Relaxed structures from a DFT study of an O vacancy near the interface of amorphous ZrO2 on amorphous SiO2

They can include metastable forms and reference structures, such as a clean host or a free molecule. Learned potentials proposed many of the starting structures, and made any amorphous part.

A reaction's end (HO149Si35Zr40, charge +1), relaxed in HSE06:
225
Lattice="11 0 0 0 11 0 0 0 24.5741" pbc="T T T"
O 7.048 3.692 0.104
Zr 8.041 7.364 0.128
Si 8.015 2.383 0.206
Zr 3.301 10.767 0.267
O 0.763 8.732 0.534
O 1.206 3.283 0.594
O 7.061 1.258 0.94
Zr 4.327 7.59 0.92
O 9.31 2.811 1.124
Zr 10.62 4.648 1.182
O 6.232 8.021 1.21
O 1.616 0.27 1.329
O 9.035 8.74 1.4
Zr 10.796 10.363 1.352
Zr 7.259 10.096 1.457
O 8.727 5.89 1.567
O 3.981 0.888 1.93
O 3.43 9.278 1.939
O 9.023 0.126 2.062
Zr 2.227 2.113 2.122
O 0.65 5.867 2.349
O 3.449 6.696 2.526
O 4.17 3.383 2.566
Zr 5.659 1.967 2.751
O 0.172 1.477 3.017
O 7.383 3.016 3.039
O 0.196 9.09 3.01
O 5.871 10.796 2.956
Zr 9.254 1.887 3.156
Zr 7.898 4.984 3.232
O 9.816 4.124 3.285
Zr 1.673 7.642 3.307
O 7.505 9.043 3.269
Zr 9.345 8.243 3.414
O 1.575 3.487 3.487
Zr 3.735 10.465 3.556
Zr 3.988 5.068 3.733
O 5.975 5.485 3.712
O 2.542 1.007 3.99
Zr 0.378 4.986 4.402
O 8.345 6.633 4.41
O 8.154 0.562 4.451
O 10.914 7.101 4.479
O 2.762 8.771 4.554
O 5.311 1.712 4.672
O 2.198 5.985 4.667
Zr 6.748 10.019 4.802
Zr 1.138 1.983 5.077
O 4.766 10.142 5.235
O 9.982 2.289 5.288
O 9.205 9.091 5.326
O 3.898 3.905 5.421
O 7.616 4.386 5.556
O 6.22 8.17 5.597
O 4.496 6.319 5.663
O 0.316 0.136 5.779
Zr 6.551 6.196 5.769
O 1.269 3.878 5.902
Zr 9.252 0.311 6.119
O 10.147 5.266 6.109
Zr 4.167 8.386 6.23
Zr 9.818 7.277 6.284
Zr 4.476 2.207 6.428
O 2.467 1.647 6.715
Zr 9.026 3.582 6.685
Zr 2.764 5.173 6.678
H 7.43 10.525 6.659
O 8.249 1.724 7.183
O 8.063 6.75 7.161
O 0.451 8.034 7.207
Zr 0.86 10.063 7.346
O 2.821 9.746 7.409
O 5.034 0.535 7.58
O 3.167 7.033 7.557
O 5.894 2.945 7.732
O 9.788 10.359 7.851
O 3.42 3.713 8.046
O 5.109 8.761 8.006
O 0.026 3.018 8.146
O 1.255 5.506 8.123
O 5.819 5.784 8.233
Zr 6.73 1.148 8.508
Zr 1.854 2.256 8.625
O 8.788 4.211 8.61
O 0.947 0.437 8.811
Zr 1.679 7.392 8.913
Zr 4.04 10.346 9.039
Zr 7.804 6.053 9.084
Zr 5.093 4.064 9.377
Zr 10.843 4.622 9.356
O 9.805 6.485 9.383
Zr 4.91 7.382 9.455
O 3.428 1.303 9.592
O 3.195 8.524 9.746
O 0.427 8.926 9.671
O 6.105 10.491 9.732
O 8.474 1.223 9.786
Zr 10.104 10.84 9.847
O 6.949 7.637 9.908
O 3.782 5.809 10.062
O 6.021 2.253 10.169
O 1.403 3.534 10.414
O 6.875 4.676 10.351
O 1.084 6.265 10.617
Zr 8.014 3 10.776
O 9.078 9.304 10.773
Zr 10.419 7.682 11.034
O 9.871 3.76 11.054
Zr 7.065 9.374 11.147
O 10.874 0.929 11.242
O 4.003 3.651 11.155
O 5.12 8.343 11.419
O 3.879 10.585 11.403
Zr 4.178 1.665 11.557
Zr 2.602 5.08 11.619
O 8.957 6.668 12.032
Zr 0.273 2.627 12.072
Si 4.187 9.311 12.348
O 7.391 10.911 12.298
O 2.378 1.901 12.517
O 7.898 2.447 12.621
O 0.378 7.853 12.715
O 5.475 1.571 13.007
O 7.267 8.219 13.142
Si 7.037 1.193 13.205
O 1.03 4.351 13.165
O 3.496 5.911 13.17
O 2.949 8.7 13.181
Si 8.401 7.064 13.474
O 5.238 9.751 13.538
O 0.323 1.889 13.93
Si 1.856 1.433 14.018
O 2.012 10.866 14.151
O 7.725 5.87 14.314
Si 0.075 7.614 14.276
Si 6.172 8.68 14.305
O 9.473 7.809 14.436
O 9.653 4.183 14.461
Si 4.33 6.056 14.545
Si 2.328 9.36 14.542
Si 0.247 4.584 14.618
O 5.362 7.325 14.569
O 7.437 0.905 14.737
O 5.069 4.628 14.772
O 0.443 6.164 14.84
O 2.786 2.18 15.077
O 0.976 8.676 15.073
Si 8.402 4.788 15.324
O 7.047 9.388 15.462
O 3.394 9.319 15.75
O 7.218 3.832 15.914
O 3.484 6.314 15.918
Si 7.65 10.855 15.928
O 0.7 3.89 16.001
Si 5.601 3.928 16.141
O 4.933 2.478 16.445
O 9.186 10.92 16.459
Si 3.387 2.018 16.568
O 9.102 5.499 16.59
O 0.283 1.453 17.043
O 3.093 0.528 17.083
O 6.79 0.282 17.214
Si 3.348 9.957 17.236
Si 0.881 2.96 17.307
O 5.07 4.842 17.385
Si 4.207 6.225 17.375
O 2.484 2.932 17.555
O 5.321 7.367 17.636
Si 9.991 0.674 17.657
O 4.744 9.85 17.96
Si 8.923 5.743 18.169
O 2.349 9.097 18.167
O 9.134 1.823 18.442
O 7.618 6.583 18.434
Si 6.156 10.399 18.387
O 3.095 6.506 18.515
O 0.148 3.484 18.659
O 10.189 6.56 18.721
O 7.007 9.069 18.744
Si 6.435 7.554 18.792
O 10.369 10.604 18.816
O 8.704 4.353 18.945
Si 2.59 7.888 19.23
Si 9.677 3.122 19.258
O 5.993 0.316 19.681
O 1.214 7.59 19.949
Si 10.672 7.237 20.094
O 5.895 7.155 20.269
Si 9.89 10.218 20.318
O 3.624 8.368 20.398
O 9.887 8.612 20.444
O 8.412 10.768 20.651
Si 7.011 0.517 20.895
O 9.657 2.895 20.876
O 7.199 2.097 21.06
O 10.475 6.178 21.315
Si 4.706 7.553 21.288
O 10.892 10.916 21.391
Si 8.363 2.869 21.855
O 3.947 6.261 21.901
O 7.802 4.332 22.234
O 6.296 10.944 22.216
O 5.37 8.479 22.469
Si 0.422 0.35 22.842
O 1 1.88 22.827
O 1.038 7.519 22.824
O 5.196 4.214 22.91
Si 10.669 6.6 22.866
O 2.594 4.109 23.004
Si 3.873 5.14 23.081
Si 6.104 9.72 23.21
O 1.713 10.296 23.165
O 8.578 2.084 23.276
O 9.422 7.473 23.345
Si 6.684 4.615 23.378
Si 1.971 2.81 23.75
Si 1.581 8.698 23.745
O 6.771 6.144 23.806
O 10.768 5.379 23.943
O 7.485 9.345 23.98
O 10.44 0.062 24.068
O 3.164 8.64 24.097
O 3.087 1.806 24.37
O 3.909 5.931 24.485
O 5.257 10.267 24.504

A reaction's end (HO149Si35Zr40, charge +1), relaxed in HSE06:
225
Lattice="11 0 0 0 11 0 0 0 24.5741" pbc="T T T"
O 7.046 3.708 0.093
Zr 8.047 7.382 0.118
Si 8.004 2.394 0.198
Zr 3.302 10.763 0.274
O 0.772 8.712 0.51
O 1.209 3.276 0.59
Zr 4.338 7.591 0.931
O 7.052 1.279 0.955
O 9.31 2.825 1.097
Zr 10.63 4.657 1.161
O 6.242 8.022 1.23
O 1.602 0.27 1.313
Zr 10.794 10.339 1.312
O 9.044 8.743 1.398
Zr 7.263 10.106 1.488
O 8.73 5.902 1.552
O 3.972 0.886 1.939
O 3.423 9.272 1.947
O 9.046 0.145 2.005
Zr 2.223 2.1 2.125
O 0.682 5.855 2.326
O 3.46 6.688 2.531
O 4.182 3.379 2.573
Zr 5.671 1.962 2.754
O 0.185 1.484 3.031
O 7.379 3.047 3.027
O 0.21 9.091 2.995
O 5.858 10.807 2.964
Zr 9.261 1.911 3.109
O 9.821 4.141 3.248
Zr 7.902 5.003 3.213
Zr 1.676 7.638 3.293
O 7.544 9.101 3.294
Zr 9.347 8.261 3.411
O 1.593 3.48 3.488
Zr 3.752 10.459 3.568
Zr 3.993 5.059 3.734
O 5.979 5.495 3.72
O 2.536 0.984 4.002
O 8.153 0.619 4.363
Zr 0.395 4.959 4.378
O 8.349 6.641 4.411
O 10.925 7.079 4.443
O 2.772 8.752 4.558
O 5.316 1.707 4.682
O 2.201 5.971 4.67
Zr 6.73 10.039 4.874
Zr 1.109 1.947 5.074
O 9.972 2.325 5.252
O 9.242 9.08 5.336
O 4.734 10.165 5.293
O 3.903 3.901 5.435
O 7.617 4.397 5.573
O 6.202 8.172 5.623
O 4.49 6.313 5.663
O 0.273 0.121 5.837
Zr 6.542 6.191 5.768
O 1.277 3.852 5.9
Zr 9.159 0.35 6.035
O 10.166 5.245 6.083
Zr 9.82 7.237 6.232
Zr 4.154 8.374 6.221
Zr 4.458 2.188 6.417
O 2.438 1.623 6.725
Zr 9.038 3.586 6.682
Zr 2.748 5.162 6.671
O 8.279 1.735 7.204
O 8.072 6.772 7.16
O 0.407 8.014 7.213
Zr 0.812 10.023 7.377
O 3.143 7.031 7.544
O 2.736 9.738 7.472
O 4.956 0.548 7.647
O 5.891 2.921 7.71
H 8.803 9.579 7.856
O 9.546 10.197 7.906
O 5.068 8.76 8.016
O -0.001 3.064 8.136
O 3.398 3.685 8.054
O 1.247 5.502 8.137
O 5.816 5.781 8.213
Zr 6.736 1.102 8.444
Zr 1.814 2.263 8.588
O 8.774 4.227 8.613
O 0.671 0.502 8.741
Zr 1.675 7.391 8.909
Zr 7.795 6.05 9.069
Zr 4.034 10.33 9.079
Zr 5.083 4.043 9.357
Zr 10.822 4.632 9.373
O 9.789 6.49 9.41
Zr 4.906 7.369 9.456
O 3.263 1.232 9.622
O 0.421 8.95 9.654
O 6.107 10.47 9.738
O 8.467 1.228 9.805
O 3.188 8.493 9.774
O 6.946 7.639 9.902
O 3.777 5.795 10.048
Zr 10.074 10.906 9.974
O 5.966 2.237 10.166
O 6.846 4.678 10.344
O 1.368 3.535 10.428
O 1.08 6.278 10.628
Zr 7.959 3.001 10.782
O 9.059 9.297 10.776
Zr 10.422 7.693 11.04
O 3.974 3.638 11.132
O 9.837 3.728 11.061
Zr 7.045 9.366 11.165
O 10.86 0.876 11.393
O 5.116 8.319 11.432
O 3.892 10.567 11.404
Zr 4.151 1.661 11.546
Zr 2.599 5.082 11.609
Zr 0.261 2.658 12.099
O 8.976 6.672 12.052
O 7.393 10.921 12.295
Si 4.188 9.295 12.356
O 2.364 1.91 12.528
O 7.834 2.467 12.629
O 0.368 7.891 12.725
O 5.432 1.545 13.007
Si 7 1.19 13.206
O 1.021 4.362 13.167
O 3.497 5.905 13.167
O 7.273 8.217 13.154
O 2.946 8.706 13.194
Si 8.409 7.067 13.489
O 5.248 9.743 13.534
Si 1.849 1.443 14.031
O 0.324 1.93 13.964
O 1.983 10.872 14.152
O 7.726 5.872 14.322
Si 0.074 7.628 14.286
Si 6.175 8.675 14.316
O 9.654 4.184 14.466
Si 4.328 6.052 14.545
O 9.473 7.816 14.457
Si 0.246 4.592 14.628
O 5.361 7.322 14.569
Si 2.322 9.373 14.552
O 7.403 0.905 14.739
O 5.068 4.625 14.774
O 0.443 6.173 14.834
O 2.794 2.173 15.088
O 0.98 8.678 15.093
Si 8.401 4.788 15.33
O 7.044 9.39 15.471
O 3.397 9.344 15.751
O 7.218 3.831 15.916
O 3.485 6.315 15.918
Si 7.644 10.862 15.93
O 0.707 3.91 16.012
Si 5.602 3.928 16.145
O 9.186 10.942 16.44
O 4.939 2.478 16.453
Si 3.392 2.022 16.581
O 9.102 5.498 16.594
O 0.288 1.465 17.038
O 3.099 0.538 17.108
O 6.798 0.284 17.227
Si 3.354 9.965 17.244
Si 0.887 2.97 17.313
O 5.072 4.844 17.387
Si 4.212 6.229 17.375
Si 9.992 0.685 17.646
O 2.489 2.944 17.559
O 5.332 7.366 17.631
O 4.753 9.847 17.959
Si 8.928 5.745 18.173
O 2.354 9.101 18.167
O 9.139 1.832 18.437
O 7.623 6.581 18.447
Si 6.163 10.396 18.395
O 3.104 6.513 18.517
O 0.156 3.487 18.667
O 10.197 6.566 18.711
O 7.015 9.066 18.748
Si 6.439 7.553 18.796
O 10.364 10.606 18.796
O 8.713 4.356 18.953
Si 2.596 7.894 19.233
Si 9.683 3.123 19.262
O 5.994 0.305 19.694
O 1.218 7.593 19.945
Si 10.675 7.244 20.085
O 5.891 7.158 20.27
Si 9.899 10.226 20.305
O 3.626 8.379 20.401
O 9.89 8.62 20.431
O 8.426 10.781 20.651
Si 7.02 0.523 20.899
O 9.663 2.891 20.879
O 7.201 2.106 21.043
O 10.471 6.186 21.304
Si 4.708 7.566 21.293
O 10.922 10.919 21.36
Si 8.361 2.872 21.849
O 3.945 6.279 21.912
O 7.811 4.339 22.226
O 6.316 10.961 22.229
O 5.38 8.499 22.463
Si 0.445 0.344 22.818
O 1.022 1.875 22.817
O 1.055 7.517 22.799
O 5.205 4.229 22.892
Si 10.678 6.607 22.853
O 2.605 4.111 23.011
Si 3.88 5.148 23.084
Si 6.111 9.734 23.218
O 1.733 10.289 23.15
O 8.558 2.079 23.268
O 9.439 7.485 23.343
Si 6.69 4.631 23.365
Si 1.984 2.806 23.749
Si 1.6 8.69 23.728
O 6.781 6.161 23.789
O 10.78 5.383 23.922
O 10.451 0.046 24.029
O 7.487 9.354 23.993
O 3.179 8.633 24.098
O 3.098 1.803 24.372
O 3.926 5.93 24.492
O 5.258 10.273 24.51
